Relaxed structures: Fm-3m HoS(100) on Pnma ZrPtGe(100)

2 cells of HoS(100) on 1 of ZrPtGe(100), with [011] along [010]; the film is strained by +3.1% and −0.4% in the plane and −0.1% along its normal. The learned potential PET-MAD placed the film on the substrate, for up to three pairs of terminations. DFT then relaxed up to 6 Å on each side of the interface, with the rest of the substrate held and the rest of the film rigid, and the same atoms of each slab alone.

The interface (8 Ge, 10 Ho, 8 Pt, 10 S and 8 Zr atoms), relaxed in r2SCAN+rVV10:
44
Lattice="3.9774 0 0 0 7.6849 0 0 0 40.32" pbc="T T F"
Ge 2.986 2.734 7.362
Pt 0.993 4.283 7.486
Ge 0.994 6.88 7.663
Pt 2.982 0.495 8.57
Zr 2.986 5.322 9.13
Zr 0.994 2.364 9.471
Pt 0.997 7.16 10.374
Ge 2.984 0.924 11.043
Ge 0.994 4.738 11.096
Pt 2.984 3.332 11.742
Zr 2.983 6.282 12.533
Zr 0.994 1.403 12.896
Pt 0.994 4.336 13.679
Ge 2.982 2.907 14.331
Ge 0.993 6.743 14.43
Pt 2.982 0.471 15.08
Zr 2.981 5.223 15.882
Zr 0.992 2.401 16.196
Pt 0.992 7.144 17.066
Ge 2.979 0.884 17.657
Ge 0.991 4.689 17.8
Pt 2.979 3.363 18.548
Zr 2.981 6.137 19.125
Zr 0.988 1.633 19.396
S 0.976 5.729 21.489
Ho 2.965 3.777 21.678
S 0.976 1.857 21.888
Ho 2.964 7.622 21.937
S 2.962 3.787 24.442
Ho 0.973 5.71 24.355
Ho 0.973 1.852 24.515
S 2.962 7.617 24.539
S 0.973 1.857 27.187
Ho 2.962 3.778 27.187
S 0.973 5.699 27.187
Ho 2.962 7.621 27.187
S 2.961 3.779 29.903
S 2.961 7.621 29.903
Ho 0.973 1.856 29.966
Ho 0.973 5.699 29.966
Ho 2.961 3.779 32.529
Ho 2.961 7.621 32.529
S 0.972 1.859 32.823
S 0.972 5.701 32.823

The strained slab of Fm-3m HoS(100) alone (10 Ho and 10 S atoms), relaxed in r2SCAN+rVV10:
20
Lattice="3.9774 0 0 0 7.6849 0 0 0 25.6" pbc="T T F"
S 0.966 1.731 7.228
S 0.966 5.573 7.228
Ho 2.954 3.652 7.567
Ho 2.954 7.494 7.567
Ho 0.964 1.731 10.057
S 2.953 3.651 10.136
Ho 0.964 5.572 10.057
S 2.953 7.494 10.136
S 0.962 1.73 12.8
Ho 2.95 3.651 12.8
S 0.962 5.572 12.8
Ho 2.95 7.494 12.8
S 2.95 3.652 15.516
S 2.95 7.494 15.516
Ho 0.962 1.73 15.579
Ho 0.962 5.572 15.579
Ho 2.95 3.652 18.142
Ho 2.95 7.494 18.142
S 0.961 1.732 18.436
S 0.961 5.574 18.436

The interface (8 Ge, 10 Ho, 8 Pt, 10 S and 8 Zr atoms), relaxed in r2SCAN+rVV10:
44
Lattice="3.9774 0 0 0 7.6849 0 0 0 40.32" pbc="T T F"
Zr 0.994 1.4 7.216
Ge 2.982 2.871 8.071
Pt 0.993 4.299 8.246
Ge 0.993 6.72 8.295
Pt 2.984 0.449 9.219
Zr 2.982 5.329 9.913
Zr 0.994 2.375 10.286
Pt 0.996 7.194 11.1
Ge 2.984 0.923 11.774
Ge 0.993 4.757 11.841
Pt 2.983 3.349 12.494
Zr 2.983 6.282 13.276
Zr 0.994 1.403 13.639
Pt 0.994 4.336 14.422
Ge 2.983 2.919 15.091
Ge 0.995 6.758 15.167
Pt 2.984 0.5 15.823
Zr 2.984 5.248 16.607
Zr 0.995 2.457 16.979
Pt 0.996 7.246 17.762
Ge 2.985 0.999 18.45
Ge 0.995 4.769 18.6
Pt 2.983 3.377 19.118
Zr 2.984 6.295 19.684
Ho 0.996 1.384 20.48
Ho 0.998 4.553 21.866
S 2.986 2.517 22.126
S 2.987 6.469 22.148
S 0.999 4.545 24.699
S 0.999 0.71 24.767
Ho 2.988 2.63 24.78
Ho 2.988 6.468 24.766
Ho 1.001 0.698 27.479
S 2.99 2.619 27.479
Ho 1.001 4.54 27.479
S 2.99 6.461 27.479
S 1 0.698 30.195
S 1 4.541 30.195
Ho 2.99 2.618 30.258
Ho 2.99 6.461 30.258
Ho 1.001 0.698 32.821
Ho 1.001 4.541 32.821
S 2.989 2.621 33.116
S 2.989 6.463 33.116

The interface (8 Ge, 10 Ho, 8 Pt, 10 S and 8 Zr atoms), relaxed in r2SCAN+rVV10:
44
Lattice="3.9774 0 0 0 7.6849 0 0 0 40.32" pbc="T T F"
Zr 2.978 6.164 7.299
Zr 0.99 1.396 7.54
Pt 0.993 4.449 8.195
Ge 2.981 2.982 8.557
Ge 0.989 6.823 9.069
Pt 2.979 0.582 9.609
Zr 2.983 5.241 10.382
Zr 0.99 2.471 10.665
Pt 0.997 7.189 11.604
Ge 2.983 0.932 12.191
Ge 0.994 4.774 12.253
Pt 2.983 3.349 12.927
Zr 2.983 6.282 13.71
Zr 0.994 1.403 14.072
Pt 0.995 4.342 14.887
Ge 2.984 2.904 15.533
Ge 0.995 6.76 15.589
Pt 2.984 0.455 16.292
Zr 2.984 5.254 17.047
Zr 0.995 2.359 17.425
Pt 0.995 7.22 18.31
Ge 2.984 0.808 18.911
Ge 0.995 4.76 18.928
Pt 2.984 3.248 19.235
Ho 0.997 6.478 21.24
Ho 0.996 2.672 21.284
S 2.985 0.649 21.888
S 2.985 4.626 21.938
S 0.997 2.599 24.38
S 0.997 6.449 24.437
Ho 2.986 0.678 24.585
Ho 2.986 4.521 24.59
S 2.986 0.688 27.239
Ho 0.998 2.609 27.239
S 2.986 4.53 27.239
Ho 0.998 6.451 27.239
Ho 2.987 0.687 30.018
S 0.997 2.61 29.954
Ho 2.987 4.53 30.018
S 0.997 6.452 29.954
Ho 0.997 2.61 32.58
Ho 0.997 6.452 32.58
S 2.986 0.69 32.875
S 2.986 4.532 32.875
